Relaxed structures from a DFT study of interstitial H in amorphous In-Ga-Zn oxide (In:Ga:Zn = 1:1:2)

They can include metastable forms and reference structures, such as a clean host or a free molecule. Learned potentials proposed many of the starting structures, and made any amorphous part.

A periodic cell (Ga18HIn18O90Zn36, charge +1), relaxed in r2SCAN:
163
Lattice="12.7258 0 0 0 12.7258 0 0 0 12.7258" pbc="T T T"
In 3.471 2.064 0.114
Zn 10.81 7.281 0.13
Zn 6.267 10.078 0.054
O 7.219 11.716 0.08
H 5.54 3.672 0.167
O 4.582 3.866 0.225
Ga 0.708 8.809 0.25
O 12.488 1.058 0.404
O 9.885 2.466 0.425
O 10.004 12.227 0.387
Zn 0.731 5.508 0.532
O 7.613 7.904 0.548
O 2.393 8.277 0.765
O 12.394 10.297 0.776
Ga 8.268 3.112 1.036
O 12.597 7.309 0.977
In 0.977 12.111 1.088
O 6.995 1.755 1.162
O 12.257 4.293 1.366
O 2.254 1.131 1.465
O 2.641 5.479 1.474
Zn 3.568 9.632 1.553
O 9.543 9.755 1.634
Zn 8.508 11.581 1.556
Zn 10.764 0.884 1.676
Zn 0.393 2.497 1.775
O 5.618 5.894 1.898
O 5.571 9.696 1.886
Ga 8.796 8.109 2.012
Ga 4.241 4.667 2.103
O 10.233 6.897 2.094
Zn 10.645 4.943 2.366
O 2.382 10.915 2.404
O 8.872 4.073 2.501
Zn 2.366 7.124 2.525
O 4.415 2.816 2.645
In 11.196 10.636 2.617
O 4.98 12.633 2.722
Zn 5.983 1.517 2.855
Zn 12.017 7.458 2.871
In 5.725 7.737 2.902
Zn 3.127 12.723 2.873
O 11.651 1.938 3.018
O 0.003 12.069 2.975
O 9.993 12.268 3.094
O 3.714 8.232 3.24
Ga 5.777 11.058 3.177
O 7.518 11.535 3.265
O 1.444 2.866 3.487
O 7.722 7.877 3.451
O 11.997 9.122 3.777
O 0.969 6.803 3.901
Ga 3.229 2.973 4.041
O 3.432 4.864 3.975
Ga 8.029 3.751 4.082
Zn 0.232 0.975 4.227
O 7.195 2.094 4.199
In 0.931 4.729 4.212
O 11.503 4.801 4.19
In 1.132 10.709 4.221
Ga 8.902 11.703 4.439
Zn 10.924 2.873 4.5
O 2.07 0.012 4.562
O 5.229 10.374 4.751
O 7.025 5.013 4.876
O 5.562 7.375 5.079
In 3.976 8.796 5.33
O 9.242 3.115 5.392
Zn 4.383 5.838 5.368
In 7.674 6.953 5.361
O 1.93 9.244 5.447
O 9.414 10.234 5.419
O 3.296 2.324 5.731
Zn 10.927 5.779 5.729
Ga 1.316 7.483 5.721
O 12.361 10.921 5.694
O 9.738 7.253 5.813
In 11.209 9.134 5.838
Ga 8.022 1.727 5.899
O 12.048 1.868 5.853
O 8.832 0.076 5.958
Ga 2.982 0.521 6.08
O 1.257 4.547 6.225
O 2.968 7.018 6.42
O 12.35 7.329 6.422
Zn 5.681 11.121 6.462
O 4.691 0.008 6.555
Zn 6.458 4.063 6.573
Zn 10.659 1.066 6.882
O 4.777 4.843 6.941
O 6.637 2.181 6.996
Zn 12.705 3.306 7.074
In 2.966 3.796 7.319
O 4.444 9.682 7.264
Zn 0.216 11.655 7.334
O 11.069 4.542 7.361
O 7.485 7.454 7.431
In 9.156 10.997 7.384
O 1.945 12.642 7.462
O 7.985 4.83 7.578
O 7.09 10.473 7.636
Zn 9.342 7.669 7.769
Zn 6.134 8.744 7.817
Ga 5.393 1.118 7.854
O 9.242 1.987 7.892
O 11.111 12.221 7.871
O 10.372 9.333 7.965
Ga 9.445 3.831 8.053
Zn 11.939 6.223 8.145
Zn 3.448 6.71 8.363
In 2.852 10.28 8.377
O 4.018 2.145 8.492
O 1.269 2.878 8.479
O 0.839 10.3 8.615
In 6.732 5.876 8.912
O 5.275 7.352 8.936
O 6.33 0.198 9.109
O 0.758 6.076 9.102
Zn 8.078 1.051 9.176
O 3.201 4.927 9.164
O 10.434 6.942 9.244
In 2.308 1.096 9.261
O 8.859 11.894 9.334
O 2.935 8.427 9.584
Zn 6.967 11.144 9.561
Ga 10.667 12.265 9.649
O 3.35 11.837 9.759
O 9.322 4.08 9.914
Zn 11.005 8.933 9.871
Zn 4.359 3.551 9.996
O 6.118 4.176 9.952
In 1.375 4.323 10.151
O 0.643 0.326 10.259
Zn 1.334 7.434 10.286
Ga 9.589 5.814 10.477
O 10.743 1.108 10.557
In 4.773 8.526 10.64
O 11.328 10.843 10.584
In 0.724 10.923 10.583
O 7.863 6.57 10.678
O 6.736 9.559 10.692
Zn 7.653 3.443 10.794
O 2.826 2.605 10.934
O 7.716 1.484 11.171
O 0.358 8.844 11.158
Ga 12.415 1.487 11.304
O 12.605 3.303 11.265
Zn 8.185 8.434 11.372
Ga 3.739 11.684 11.545
O 1.658 5.901 11.632
O 10.08 8.673 11.657
Zn 9.432 0.932 11.95
O 10.466 5.606 12.042
O 4.926 6.978 11.973
O 4.427 10.074 12.086
O 4.71 0.467 12.172
O 2.007 11.386 12.171
Ga 6.563 0.643 12.434
Zn 11.132 3.841 12.407
Zn 10.579 10.461 12.434
O 7.432 4.237 12.59
Zn 3.222 6.514 12.578
In 6.643 6.114 12.697

A periodic cell (Ga18HIn18O90Zn36, charge +1), relaxed in HSE06:
163
Lattice="12.7258 0 0 0 12.7258 0 0 0 12.7258" pbc="T T T"
In 6.644 6.106 0
Zn 6.22 10.132 0.046
In 3.452 2.04 0.069
Zn 10.818 7.281 0.125
O 7.213 11.734 0.094
H 5.515 3.641 0.193
O 4.561 3.822 0.258
Ga 0.73 8.82 0.258
O 12.502 1.057 0.409
O 9.879 2.469 0.421
O 10.007 12.22 0.38
Zn 0.739 5.525 0.538
O 7.644 7.857 0.563
O 2.402 8.276 0.789
O 12.409 10.305 0.779
Ga 8.267 3.111 1.038
O 12.605 7.327 0.974
In 0.989 12.121 1.094
O 6.985 1.768 1.155
O 12.248 4.303 1.349
O 2.278 1.132 1.453
O 2.646 5.477 1.479
Zn 3.557 9.614 1.622
O 9.556 9.739 1.64
Zn 8.521 11.558 1.553
Zn 10.773 0.875 1.673
Zn 0.372 2.516 1.782
O 5.6 5.897 1.904
O 5.566 9.696 1.888
Ga 8.806 8.099 2.024
Ga 4.234 4.659 2.115
O 10.243 6.896 2.092
Zn 10.641 4.943 2.366
O 2.374 10.926 2.413
O 8.868 4.064 2.505
Zn 2.377 7.105 2.546
In 11.206 10.632 2.602
O 4.432 2.842 2.706
Zn 5.971 1.528 2.849
O 4.991 12.626 2.753
Zn 3.137 0.002 2.872
Zn 12.021 7.472 2.865
In 5.733 7.732 2.906
O 11.648 1.933 3.023
O 0.004 12.065 2.97
O 10.001 12.248 3.085
O 3.732 8.219 3.244
Ga 5.791 11.053 3.185
O 7.533 11.507 3.267
O 1.442 2.893 3.482
O 7.719 7.863 3.45
O 11.981 9.132 3.776
O 0.962 6.795 3.904
O 3.404 4.888 3.978
Ga 3.215 3.002 4.059
Ga 8.027 3.744 4.084
Zn 0.228 0.98 4.23
O 7.2 2.09 4.188
In 0.919 4.734 4.23
O 11.503 4.798 4.189
In 1.132 10.732 4.224
Ga 8.913 11.701 4.433
Zn 10.925 2.874 4.508
O 2.068 0.022 4.561
O 5.24 10.361 4.753
O 7.04 5.008 4.886
O 5.562 7.375 5.075
In 3.981 8.798 5.324
O 9.232 3.1 5.388
Zn 4.364 5.85 5.371
In 7.67 6.943 5.353
O 1.944 9.239 5.385
O 9.433 10.25 5.424
O 3.275 2.336 5.734
Zn 10.916 5.774 5.727
Ga 1.313 7.503 5.705
O 12.39 10.898 5.709
O 9.732 7.248 5.79
In 11.213 9.145 5.832
O 8.825 0.078 5.947
Ga 8.007 1.721 5.883
O 12.034 1.87 5.859
Ga 2.962 0.54 6.084
O 1.248 4.542 6.228
O 2.958 7.042 6.418
O 12.352 7.348 6.416
Zn 5.655 11.123 6.468
O 4.661 0.007 6.565
Zn 6.441 4.064 6.584
Zn 10.639 1.061 6.882
O 4.746 4.828 6.924
O 6.625 2.169 6.977
Zn 12.696 3.304 7.08
In 2.946 3.791 7.32
O 4.436 9.668 7.262
Zn 0.232 11.661 7.343
O 11.054 4.548 7.361
O 7.488 7.441 7.41
In 9.149 10.998 7.374
O 1.892 0.008 7.452
O 7.967 4.819 7.595
O 7.089 10.47 7.624
Zn 9.345 7.667 7.737
Ga 5.383 1.117 7.849
Zn 6.144 8.733 7.791
O 9.238 1.991 7.902
O 10.356 9.34 7.946
O 11.112 12.219 7.864
Ga 9.434 3.831 8.057
Zn 11.94 6.231 8.136
Zn 3.483 6.699 8.35
In 2.887 10.222 8.437
O 4.011 2.142 8.487
O 1.261 2.895 8.489
O 0.887 10.315 8.623
In 6.76 5.881 8.934
O 5.305 7.348 8.939
O 6.327 0.19 9.091
O 3.179 4.928 9.148
Zn 8.072 1.041 9.175
In 2.291 1.11 9.246
O 0.713 6.07 9.151
O 10.422 6.952 9.227
O 8.866 11.889 9.318
Zn 6.977 11.133 9.546
O 2.971 8.391 9.598
Ga 10.671 12.259 9.637
O 3.343 11.834 9.742
O 9.314 4.093 9.912
O 6.115 4.188 9.949
Zn 10.96 8.943 9.85
Zn 4.353 3.563 9.963
In 1.366 4.328 10.152
O 0.655 0.327 10.268
Zn 1.347 7.425 10.306
Ga 9.599 5.824 10.467
O 10.754 1.085 10.563
In 4.809 8.498 10.648
O 11.341 10.837 10.562
In 0.728 10.931 10.583
O 7.875 6.569 10.677
O 6.745 9.556 10.704
Zn 7.644 3.459 10.806
O 2.823 2.602 10.917
O 7.712 1.489 11.169
O 0.416 8.868 11.174
Ga 12.42 1.479 11.309
O 12.611 3.29 11.261
Zn 8.182 8.422 11.403
Ga 3.73 11.684 11.524
O 1.681 5.889 11.638
O 10.085 8.681 11.651
Zn 9.436 0.938 11.949
O 10.482 5.614 12.021
O 4.943 6.96 11.976
O 4.421 10.073 12.031
O 4.712 0.459 12.158
O 2.005 11.415 12.166
Ga 6.562 0.655 12.434
Zn 11.136 3.845 12.392
Zn 10.605 10.464 12.422
O 7.426 4.242 12.605
Zn 3.233 6.515 12.596

A periodic cell (Ga18HIn18O90Zn36, charge -1), relaxed in r2SCAN:
163
Lattice="12.7258 0 0 0 12.7258 0 0 0 12.7258" pbc="T T T"
In 3.563 2.089 0.08
In 6.568 5.885 0.115
Zn 10.797 7.307 0.142
Ga 0.651 8.965 0.231
O 12.443 1.007 0.368
O 9.965 2.471 0.374
O 4.124 4.08 0.366
O 9.799 12.295 0.44
Zn 0.796 5.633 0.633
O 7.627 7.639 0.636
O 2.277 8.438 0.846
O 12.259 10.378 0.789
O 12.578 7.392 0.946
In 0.946 12.124 1.075
Ga 8.42 3.092 1.166
O 12.312 4.279 1.291
O 2.206 1.198 1.422
Zn 8.078 12.471 1.424
Zn 3.575 9.706 1.49
O 9.622 9.66 1.606
Zn 10.772 0.933 1.666
Zn 0.517 2.512 1.739
O 5.586 9.848 1.82
O 7.551 1.655 1.864
O 2.273 5.415 1.985
O 5.495 5.91 1.979
Ga 8.838 8.07 2.014
Ga 4.099 4.68 2.181
O 10.287 6.867 2.153
Zn 10.795 4.949 2.384
Zn 2.341 7.318 2.437
O 2.438 11.023 2.377
O 9.029 4.106 2.593
In 11.108 10.725 2.628
O 4.485 2.807 2.7
Zn 3.149 0.105 2.82
Zn 12.049 7.563 2.849
In 5.758 7.803 2.839
O 11.768 1.984 2.95
O 0.037 12.101 2.986
O 5.004 0.044 3.058
Zn 6.065 1.654 3.096
O 7.54 11.63 3.103
O 3.772 8.325 3.213
Ga 5.8 11.133 3.188
O 10.087 12.424 3.219
O 7.725 8.018 3.449
O 1.549 2.822 3.575
O 12.009 9.216 3.769
O 1.009 6.974 3.948
In 1.21 4.859 4.018
Ga 3.327 2.904 4.128
Ga 8.161 3.755 4.149
O 3.572 4.794 4.125
Zn 0.377 1.047 4.17
O 11.719 4.839 4.172
In 1.146 10.748 4.199
Zn 11.093 2.927 4.445
Ga 8.863 11.737 4.354
O 2.161 0.004 4.599
O 6.898 2.448 4.833
O 7.204 5.139 4.777
O 5.411 10.342 4.77
O 5.593 7.394 5.068
O 9.378 2.962 5.291
In 7.736 7.052 5.308
In 4.035 8.83 5.294
O 9.378 10.245 5.336
Zn 4.447 5.882 5.463
O 2.002 9.336 5.49
Zn 11.102 5.91 5.622
Ga 1.367 7.559 5.729
O 12.369 10.957 5.684
O 12.223 1.943 5.805
O 3.467 2.265 5.816
O 9.81 7.306 5.796
In 11.199 9.198 5.82
O 8.581 12.696 5.93
Ga 3.027 0.489 6.15
O 1.43 4.611 6.115
Ga 8.156 1.733 6.172
Zn 6.457 3.932 6.261
O 3.012 7.065 6.461
O 12.405 7.416 6.453
Zn 5.714 11.081 6.499
O 4.661 12.616 6.823
Zn 0.089 3.473 6.932
Zn 11.017 1.14 6.965
O 4.919 4.763 6.971
In 3.041 3.779 7.318
O 11.136 4.654 7.276
O 4.457 9.621 7.268
In 9.091 11.044 7.296
Zn 0.247 11.643 7.317
O 7.513 7.384 7.407
O 1.841 0.045 7.462
O 7.895 4.583 7.475
O 6.923 1.701 7.62
O 9.492 2.049 7.742
Zn 9.355 7.72 7.756
Zn 6.15 8.684 7.847
O 7.063 10.44 7.755
O 10.308 9.41 7.943
O 11.114 12.221 7.869
Ga 9.535 3.915 7.963
Zn 11.999 6.317 8.134
Ga 5.382 0.89 8.196
O 1.292 2.91 8.398
Zn 3.416 6.7 8.416
In 2.797 10.046 8.36
O 0.772 10.179 8.517
O 4.043 2.07 8.591
In 6.712 5.761 8.805
O 5.294 7.312 8.95
Zn 8.211 1.222 9.064
O 0.783 6.063 9.135
O 3.238 4.9 9.18
O 10.482 7.007 9.206
O 8.758 12.008 9.22
In 2.238 1.1 9.28
Ga 10.575 12.234 9.63
O 2.929 8.308 9.652
Zn 7.036 11.066 9.692
O 3.012 11.627 9.749
O 5.908 12.682 9.736
O 9.361 4.149 9.805
Zn 10.945 8.919 9.932
Zn 4.389 3.479 10.022
O 6.092 4.249 10.083
In 1.337 4.258 10.113
O 0.586 0.3 10.262
Ga 9.617 5.865 10.433
Zn 1.309 7.376 10.419
O 10.673 1.076 10.524
O 7.883 6.536 10.55
In 0.606 10.887 10.464
O 11.2 10.834 10.607
In 4.796 8.389 10.731
Zn 7.701 3.533 10.82
O 7.805 1.591 10.911
O 2.762 2.616 10.904
O 6.719 9.515 10.857
O 0.244 8.806 11.127
O 12.534 3.253 11.156
Ga 12.325 1.45 11.295
Ga 6.104 0.688 11.513
Zn 8.086 8.274 11.501
Ga 3.45 11.465 11.52
O 1.688 5.791 11.659
O 9.979 8.657 11.675
Zn 9.325 0.969 11.919
H 5.576 2.193 11.901
O 10.552 5.655 11.961
O 4.939 6.766 11.956
Zn 3.483 5.606 12.134
O 4.335 9.957 12.078
O 4.281 0.2 12.19
O 1.761 11.083 12.191
Zn 11.171 3.886 12.381
Zn 10.367 10.46 12.547
O 6.988 12.105 12.505
O 7.646 4.191 12.664
Zn 6.151 10.421 12.707

A periodic cell (Ga18HIn18O90Zn36, charge -1), relaxed in HSE06:
163
Lattice="12.7258 0 0 0 12.7258 0 0 0 12.7258" pbc="T T T"
In 3.545 2.079 0.045
Zn 10.801 7.305 0.129
In 6.556 5.88 0.19
Ga 0.657 8.968 0.235
O 12.454 0.999 0.364
O 9.954 2.483 0.364
O 4.123 4.045 0.4
O 9.784 12.297 0.425
Zn 0.796 5.638 0.633
O 7.641 7.616 0.63
O 12.266 10.382 0.781
O 12.579 7.399 0.944
O 2.273 8.454 0.868
In 0.957 12.13 1.079
Ga 8.416 3.094 1.165
O 12.304 4.282 1.276
O 2.215 1.207 1.412
Zn 8.082 12.48 1.446
Zn 3.574 9.712 1.521
Zn 10.782 0.931 1.642
O 9.619 9.653 1.601
Zn 0.508 2.519 1.742
O 5.594 9.86 1.845
O 7.547 1.668 1.872
O 2.278 5.422 1.974
O 5.463 5.923 2.009
Ga 8.834 8.069 2.01
O 10.28 6.871 2.136
Ga 4.082 4.667 2.203
Zn 10.787 4.953 2.373
Zn 2.344 7.315 2.444
O 2.432 11.039 2.382
O 9.022 4.104 2.592
In 11.12 10.707 2.6
Zn 3.151 0.113 2.821
O 4.492 2.829 2.767
Zn 12.041 7.566 2.843
O 11.76 1.983 2.942
In 5.746 7.81 2.871
O 0.037 12.091 2.978
O 5.004 0.044 3.076
Zn 6.061 1.659 3.106
O 3.774 8.327 3.221
Ga 5.811 11.143 3.21
O 7.539 11.685 3.168
O 10.099 12.392 3.174
O 7.714 8.007 3.44
O 1.538 2.838 3.573
O 11.976 9.214 3.768
O 1.001 6.965 3.944
In 1.194 4.861 4.035
O 3.523 4.811 4.131
Zn 0.36 1.051 4.17
Ga 3.302 2.922 4.155
Ga 8.169 3.766 4.155
O 11.713 4.851 4.159
In 1.142 10.773 4.201
Zn 11.097 2.938 4.441
Ga 8.91 11.763 4.365
O 2.151 0.011 4.602
O 7.219 5.157 4.77
O 5.403 10.338 4.778
O 6.915 2.463 4.85
O 5.583 7.402 5.075
O 9.382 2.998 5.3
In 7.735 7.061 5.301
In 4.026 8.838 5.296
O 2.003 9.337 5.433
O 9.367 10.268 5.354
Zn 4.403 5.905 5.462
Zn 11.098 5.903 5.629
Ga 1.354 7.585 5.708
O 12.384 10.93 5.694
O 12.174 1.906 5.799
O 3.435 2.261 5.827
O 9.807 7.312 5.772
In 11.188 9.204 5.81
O 8.826 0.065 5.934
O 1.397 4.571 6.115
Ga 3.006 0.49 6.16
Ga 8.154 1.766 6.186
Zn 6.446 3.985 6.245
O 12.403 7.428 6.442
O 2.986 7.084 6.459
Zn 5.675 11.069 6.513
Zn 10.855 1.033 6.811
O 4.629 12.603 6.835
Zn 0.065 3.408 6.936
O 4.867 4.747 6.928
In 3.009 3.775 7.311
O 11.13 4.656 7.273
O 4.443 9.601 7.275
In 9.097 11.038 7.309
Zn 0.248 11.633 7.334
O 7.522 7.387 7.387
O 1.821 0.068 7.468
O 7.882 4.578 7.482
O 6.922 1.605 7.605
O 9.472 2.065 7.746
Zn 9.371 7.707 7.734
O 7.064 10.453 7.742
Zn 6.159 8.679 7.838
O 10.302 9.407 7.925
O 11.117 12.205 7.864
Ga 9.533 3.915 7.96
Zn 12.025 6.306 8.12
Ga 5.364 0.862 8.207
O 1.29 2.91 8.407
Zn 3.452 6.693 8.411
In 2.827 10.027 8.421
O 0.813 10.184 8.54
O 4.038 2.049 8.592
In 6.756 5.779 8.828
O 5.324 7.31 8.962
Zn 8.209 1.207 9.063
O 3.228 4.892 9.155
O 0.768 6.052 9.173
O 10.505 7.012 9.185
O 8.772 11.994 9.22
In 2.226 1.11 9.272
Ga 10.592 12.236 9.615
O 2.966 8.285 9.672
Zn 7.041 11.06 9.691
O 5.91 12.671 9.748
O 9.356 4.163 9.796
O 3.042 11.624 9.753
Zn 10.936 8.924 9.915
Zn 4.397 3.482 9.978
O 6.103 4.251 10.05
In 1.343 4.256 10.115
O 0.611 0.293 10.277
Ga 9.649 5.872 10.409
Zn 1.332 7.364 10.436
O 10.691 1.059 10.528
O 7.93 6.56 10.497
In 0.609 10.886 10.477
O 11.215 10.833 10.589
Zn 7.693 3.544 10.83
In 4.82 8.365 10.755
O 7.801 1.597 10.906
O 2.763 2.624 10.893
O 6.719 9.509 10.864
O 0.28 8.812 11.136
O 12.549 3.24 11.15
Ga 12.338 1.441 11.293
Ga 6.106 0.685 11.517
Zn 8.092 8.259 11.496
Ga 3.456 11.462 11.524
O 1.713 5.773 11.667
O 9.984 8.664 11.664
Zn 9.33 0.98 11.906
H 5.565 2.198 11.879
O 10.561 5.657 11.943
O 4.963 6.735 11.959
O 4.338 9.949 12.073
O 4.28 0.2 12.19
Zn 3.496 5.581 12.176
O 1.765 11.104 12.192
Zn 11.18 3.885 12.361
Zn 10.367 10.466 12.535
O 6.974 12.116 12.533
O 7.622 4.199 12.68
Zn 6.139 10.43 12.714

A periodic cell (Ga18In18O90Zn36), relaxed in r2SCAN:
162
Lattice="12.7258 0 0 0 12.7258 0 0 0 12.7258" pbc="T T T"
Zn 6.235 10.229 0.026
In 3.45 2.162 0.131
In 6.562 5.885 0.105
Zn 10.782 7.28 0.155
O 4.222 4.067 0.334
Ga 0.634 8.898 0.278
O 12.458 1.029 0.377
O 9.942 2.462 0.382
O 9.829 12.282 0.44
Zn 0.787 5.595 0.627
O 7.622 7.648 0.63
O 2.293 8.43 0.835
O 12.307 10.377 0.77
O 12.568 7.346 0.972
In 0.946 12.117 1.104
Ga 8.39 3.06 1.186
O 12.295 4.266 1.308
O 2.231 1.153 1.447
Zn 3.569 9.702 1.501
Zn 8.136 12.408 1.477
O 9.642 9.629 1.586
Zn 10.774 0.918 1.671
O 7.51 1.593 1.808
Zn 0.472 2.503 1.759
O 5.574 9.786 1.839
O 2.324 5.39 1.924
O 5.523 5.884 1.994
Ga 8.827 8.056 2.021
Ga 4.133 4.661 2.186
O 10.268 6.842 2.162
Zn 10.767 4.926 2.401
Zn 2.353 7.283 2.428
O 2.421 10.993 2.401
O 9.015 4.051 2.619
In 11.109 10.703 2.618
O 4.473 2.785 2.688
Zn 3.151 0.058 2.863
Zn 12.031 7.519 2.878
In 5.743 7.769 2.874
O 5.012 0.005 3.017
O 11.743 1.959 2.975
O 0.017 12.081 3.003
Zn 6.06 1.621 3.088
O 7.537 11.568 3.128
O 3.757 8.291 3.233
Ga 5.794 11.092 3.193
O 10.05 12.39 3.191
O 7.718 7.995 3.458
O 1.537 2.808 3.556
O 12.008 9.195 3.761
O 1.007 6.932 3.934
In 1.191 4.829 4.027
Ga 3.315 2.887 4.122
O 3.562 4.775 4.123
Zn 0.356 1.022 4.192
Ga 8.149 3.73 4.181
O 11.697 4.812 4.185
In 1.126 10.718 4.216
Ga 8.864 11.704 4.372
Zn 11.067 2.904 4.47
O 2.141 12.713 4.604
O 6.888 2.408 4.837
O 7.19 5.113 4.804
O 5.375 10.323 4.775
O 5.586 7.38 5.098
O 9.36 2.946 5.338
In 7.729 7.029 5.319
In 4.012 8.81 5.314
O 9.392 10.218 5.344
Zn 4.441 5.858 5.473
O 1.979 9.299 5.49
Zn 11.081 5.873 5.644
Ga 1.359 7.521 5.727
O 12.361 10.916 5.713
O 12.206 1.919 5.82
O 3.45 2.246 5.812
O 9.8 7.282 5.809
In 11.197 9.154 5.816
O 8.601 12.677 5.942
O 1.406 4.587 6.118
Ga 3.017 0.468 6.151
Ga 8.136 1.702 6.198
Zn 6.443 3.899 6.275
O 12.396 7.378 6.448
O 3.003 7.034 6.462
Zn 5.724 11.049 6.501
O 4.652 12.582 6.811
Zn 0.066 3.451 6.945
Zn 10.991 1.117 6.972
O 4.911 4.737 6.983
In 3.023 3.769 7.308
O 11.115 4.623 7.305
O 4.453 9.613 7.29
In 9.129 11.028 7.301
Zn 0.231 11.606 7.349
O 7.498 7.326 7.426
O 1.836 0.008 7.459
O 7.864 4.524 7.518
O 6.903 1.655 7.647
O 7.102 10.363 7.701
O 9.468 2.004 7.782
Zn 9.333 7.693 7.767
Zn 6.121 8.621 7.823
O 11.096 12.197 7.882
Ga 9.515 3.871 7.987
O 10.311 9.373 7.963
Zn 11.98 6.299 8.147
Ga 5.354 0.838 8.199
O 1.282 2.905 8.406
Zn 3.39 6.714 8.423
In 2.833 10.139 8.408
O 4.035 2.034 8.611
O 0.813 10.226 8.607
In 6.665 5.716 8.816
O 5.269 7.281 8.974
Zn 8.179 1.168 9.094
O 0.773 6.091 9.148
O 3.207 4.896 9.161
O 10.453 6.967 9.216
In 2.2 1.095 9.269
O 8.76 11.975 9.253
Zn 7.091 10.902 9.621
O 2.932 8.351 9.661
O 3.13 11.771 9.737
Ga 10.586 12.227 9.652
O 5.969 12.537 9.669
O 9.345 4.088 9.839
Zn 10.924 8.921 9.913
Zn 4.335 3.483 10.005
O 6.049 4.204 10.122
In 1.314 4.275 10.11
O 0.512 0.305 10.216
Ga 9.606 5.82 10.439
Zn 1.324 7.397 10.424
O 10.621 1.079 10.544
O 7.855 6.455 10.584
O 11.207 10.825 10.629
In 0.62 10.904 10.56
In 4.769 8.408 10.745
Zn 7.687 3.549 10.841
O 6.731 9.43 10.845
O 2.735 2.625 10.926
O 7.665 1.566 10.998
O 12.514 3.258 11.154
O 0.293 8.83 11.172
Ga 12.299 1.455 11.296
Ga 6.272 0.381 11.435
Zn 8.116 8.209 11.481
Ga 3.582 11.645 11.504
O 1.691 5.788 11.663
O 9.996 8.63 11.662
Zn 9.306 0.968 11.95
O 10.524 5.631 11.979
O 4.913 6.816 12.015
O 4.512 0.484 12.067
O 4.383 10.087 12.051
Zn 3.472 5.63 12.202
O 1.889 11.332 12.167
Zn 11.155 3.871 12.394
Zn 10.369 10.442 12.534
O 7.087 11.912 12.54
O 7.593 4.151 12.692
